Relaxed crystal structures

Lu5Si3 (P63/mcm), relaxed in r2SCAN:
{"group": "P6_3/mcm", "cell": {"a": 8.187, "c": 6.13}, "sites": [["Lu", "4d", "1/3", "2/3", 0], ["Lu", "6g", 0.2419, 0, 0.25], ["Si", "6g", 0.6056, 0, 0.25]]}
